Relaxed structures: Pnnm RuAs2(101) on F-43m InP(110)

2 cells of RuAs2(101) on 3 of InP(110), with [010] along [001]; the film is strained by +0.7% and −5.0% in the plane and +0.7% along its normal. The learned potential PET-MAD placed the film on the substrate, for up to three pairs of terminations. DFT then relaxed up to 6 Å on each side of the interface, with the rest of the substrate held and the rest of the film rigid, and the same atoms of each slab alone.

The interface (72 As, 33 In, 33 P and 36 Ru atoms), relaxed in r2SCAN+rVV10:
174
Lattice="0 5.886 0 -12.4861 0 0 0 0 60.48" pbc="T T F"
P -10.407 4.235 7.79
P -6.245 4.235 7.79
P -2.083 4.235 7.79
In -8.327 5.468 8.451
In -4.165 5.468 8.451
In -0.003 5.468 8.451
In -10.403 2.93 10.011
In -6.24 2.93 10.011
In -2.079 2.93 10.011
P -12.484 1.466 10.111
P -8.322 1.466 10.111
P -4.16 1.466 10.111
P -10.404 4.383 12.145
P -6.242 4.383 12.145
P -2.08 4.383 12.145
In -12.484 5.865 12.205
In -8.322 5.865 12.205
In -4.16 5.865 12.205
P -8.324 1.472 14.251
P -4.162 1.472 14.251
P 0 1.472 14.251
In -10.405 2.943 14.251
In -6.243 2.943 14.251
In -2.081 2.943 14.251
In -8.324 0 16.332
In -4.162 0 16.332
In 0 0 16.332
P -10.405 4.415 16.332
P -6.243 4.415 16.332
P -2.081 4.415 16.332
P -8.324 1.472 18.413
P -4.162 1.472 18.413
P 0 1.472 18.413
In -10.405 2.943 18.413
In -6.243 2.943 18.413
In -2.081 2.943 18.413
In -8.324 0 20.494
In -4.162 0 20.494
In 0 0 20.494
P -10.405 4.415 20.494
P -6.243 4.415 20.494
P -2.081 4.415 20.494
P -8.324 1.472 22.575
P -4.162 1.472 22.575
P 0 1.472 22.575
In -10.405 2.943 22.575
In -6.243 2.943 22.575
In -2.081 2.943 22.575
P -6.282 4.439 24.613
P -2.053 4.425 24.649
In -4.137 5.842 24.624
In -12.481 0.026 24.673
P -10.42 4.369 24.721
In -8.381 5.872 24.654
In -6.313 2.803 26.545
P -4.129 1.594 26.557
P -0.072 1.581 26.695
In -10.377 2.856 26.825
P -8.349 1.292 26.865
In -2.13 3.145 26.858
P -5.913 4.314 28.519
In -4.255 0.335 28.713
In -0.012 0.204 28.805
P -10.495 4.347 28.924
P -2.201 4.689 28.893
In -7.993 5.677 29.016
As -5.229 3.354 30.541
As -11.476 3.31 30.721
As -8.286 1.973 30.759
As -2.027 1.887 30.859
Ru -6.072 1.161 31.135
Ru -9.176 4.135 31.134
Ru -2.852 4.031 31.178
Ru -12.312 1.167 31.286
As -3.787 0.332 31.583
As -10.043 0.435 31.562
As -6.87 4.853 31.63
As -0.657 4.876 31.634
As -6.877 1.918 33.323
As -3.775 3.338 33.329
As -10.012 3.356 33.318
As -0.65 1.921 33.423
Ru -10.835 1.171 33.822
Ru -4.61 1.159 33.796
Ru -7.732 4.102 33.794
Ru -1.489 4.103 33.829
As -8.567 0.393 34.254
As -2.333 0.388 34.284
As -11.687 4.878 34.26
As -5.442 4.864 34.259
As -11.708 1.921 35.981
As -5.465 1.921 35.981
As -8.587 3.332 35.981
As -2.344 3.332 35.981
Ru -9.421 1.154 36.442
Ru -3.178 1.154 36.442
Ru -6.302 4.097 36.443
Ru -0.059 4.097 36.443
As -7.137 0.39 36.902
As -0.894 0.39 36.902
As -10.262 4.866 36.901
As -4.019 4.866 36.901
As -10.253 1.921 38.619
As -4.01 1.921 38.619
As -7.132 3.332 38.619
As -0.889 3.332 38.619
Ru -7.966 1.154 39.08
Ru -1.723 1.154 39.08
Ru -11.091 4.097 39.081
Ru -4.848 4.097 39.081
As -11.925 0.39 39.54
As -5.682 0.39 39.54
As -8.807 4.866 39.539
As -2.564 4.866 39.539
As -8.798 1.921 41.257
As -2.555 1.921 41.257
As -11.921 3.332 41.257
As -5.678 3.332 41.257
Ru -6.512 1.154 41.718
Ru -0.269 1.154 41.718
Ru -9.636 4.097 41.719
Ru -3.393 4.097 41.719
As -10.47 0.39 42.178
As -4.227 0.39 42.178
As -7.353 4.866 42.177
As -1.109 4.866 42.177
As -7.343 1.921 43.895
As -1.1 1.921 43.895
As -10.466 3.332 43.895
As -4.223 3.332 43.895
Ru -11.3 1.154 44.356
Ru -5.057 1.154 44.356
Ru -8.181 4.097 44.357
Ru -1.938 4.097 44.357
As -9.015 0.39 44.817
As -2.772 0.39 44.817
As -12.141 4.866 44.815
As -5.898 4.866 44.815
As -12.132 1.921 46.533
As -5.888 1.921 46.533
As -9.011 3.332 46.533
As -2.768 3.332 46.533
Ru -9.845 1.154 46.995
Ru -3.602 1.154 46.995
Ru -6.726 4.097 46.995
Ru -0.483 4.097 46.995
As -7.561 0.39 47.455
As -1.317 0.39 47.455
As -10.686 4.866 47.454
As -4.443 4.866 47.454
As -10.669 1.929 49.185
As -4.426 1.929 49.185
As -7.551 3.326 49.185
As -1.308 3.326 49.185
Ru -8.415 1.163 49.598
Ru -2.172 1.163 49.598
Ru -11.539 4.09 49.597
Ru -5.296 4.09 49.597
As -12.374 0.387 50.061
As -6.131 0.387 50.061
As -9.258 4.87 50.057
As -3.015 4.87 50.057
As -9.192 1.922 51.994
As -2.949 1.922 51.994
As -12.317 3.327 51.984
As -6.074 3.327 51.984
Ru -6.938 1.107 52.138
Ru -0.695 1.107 52.138
Ru -10.063 4.145 52.13
Ru -3.82 4.145 52.13
As -10.957 0.376 52.695
As -4.714 0.376 52.695
As -7.837 4.874 52.683
As -1.593 4.874 52.683

The strained slab of Pnnm RuAs2(101) alone (72 As and 36 Ru atoms), relaxed in r2SCAN+rVV10:
108
Lattice="0 5.886 0 -12.4861 0 0 0 0 35.84" pbc="T T F"
As -8.336 1.929 6.937
As -2.093 1.929 6.937
As -11.458 3.317 6.936
As -5.215 3.317 6.936
Ru -12.356 1.203 7.461
Ru -6.113 1.203 7.461
Ru -9.235 4.042 7.461
Ru -2.992 4.042 7.461
As -10.082 0.383 7.737
As -3.839 0.383 7.737
As -6.96 4.862 7.736
As -0.717 4.862 7.736
As -6.908 1.912 9.56
As -0.665 1.912 9.56
As -10.03 3.333 9.56
As -3.787 3.333 9.56
Ru -10.859 1.143 10.021
Ru -4.616 1.143 10.021
Ru -7.738 4.102 10.021
Ru -1.495 4.102 10.021
As -8.594 0.382 10.464
As -2.351 0.382 10.464
As -11.716 4.864 10.464
As -5.473 4.863 10.464
As -11.729 1.918 12.184
As -5.486 1.918 12.184
As -8.609 3.329 12.185
As -2.366 3.329 12.185
Ru -9.443 1.151 12.646
Ru -3.2 1.151 12.646
Ru -6.324 4.094 12.647
Ru -0.081 4.094 12.647
As -7.158 0.387 13.106
As -0.915 0.387 13.106
As -10.284 4.863 13.105
As -4.041 4.863 13.105
As -10.275 1.918 14.823
As -4.032 1.918 14.823
As -7.154 3.329 14.823
As -0.911 3.329 14.823
Ru -7.988 1.151 15.284
Ru -1.745 1.151 15.284
Ru -11.112 4.094 15.285
Ru -4.869 4.094 15.285
As -11.947 0.387 15.744
As -5.704 0.387 15.744
As -8.829 4.863 15.743
As -2.586 4.863 15.743
As -8.82 1.918 17.461
As -2.577 1.918 17.461
As -11.942 3.329 17.461
As -5.699 3.329 17.461
Ru -6.533 1.151 17.922
Ru -0.29 1.151 17.922
Ru -9.657 4.094 17.923
Ru -3.414 4.094 17.923
As -10.492 0.387 18.382
As -4.249 0.387 18.382
As -7.374 4.863 18.381
As -1.131 4.863 18.381
As -7.365 1.918 20.099
As -1.122 1.918 20.099
As -10.487 3.329 20.099
As -4.244 3.329 20.099
Ru -11.322 1.151 20.56
Ru -5.079 1.151 20.56
Ru -8.203 4.094 20.561
Ru -1.959 4.094 20.561
As -9.037 0.387 21.02
As -2.794 0.387 21.02
As -12.162 4.863 21.019
As -5.919 4.863 21.019
As -12.153 1.918 22.737
As -5.91 1.918 22.737
As -9.033 3.329 22.737
As -2.789 3.329 22.737
Ru -9.867 1.151 23.199
Ru -3.624 1.151 23.199
Ru -6.748 4.094 23.199
Ru -0.505 4.094 23.199
As -7.582 0.387 23.659
As -1.339 0.387 23.659
As -10.708 4.863 23.657
As -4.465 4.863 23.657
As -10.691 1.926 25.389
As -4.448 1.926 25.389
As -7.573 3.323 25.389
As -1.33 3.323 25.389
Ru -8.437 1.16 25.802
Ru -2.194 1.16 25.802
Ru -11.561 4.087 25.801
Ru -5.318 4.087 25.801
As -12.395 0.384 26.265
As -6.152 0.384 26.265
As -9.28 4.867 26.261
As -3.037 4.867 26.261
As -9.214 1.919 28.198
As -2.971 1.919 28.198
As -12.338 3.324 28.188
As -6.095 3.324 28.188
Ru -6.96 1.104 28.342
Ru -0.716 1.104 28.342
Ru -10.085 4.142 28.334
Ru -3.842 4.142 28.334
As -10.979 0.373 28.899
As -4.736 0.373 28.899
As -7.858 4.871 28.886
As -1.615 4.871 28.886
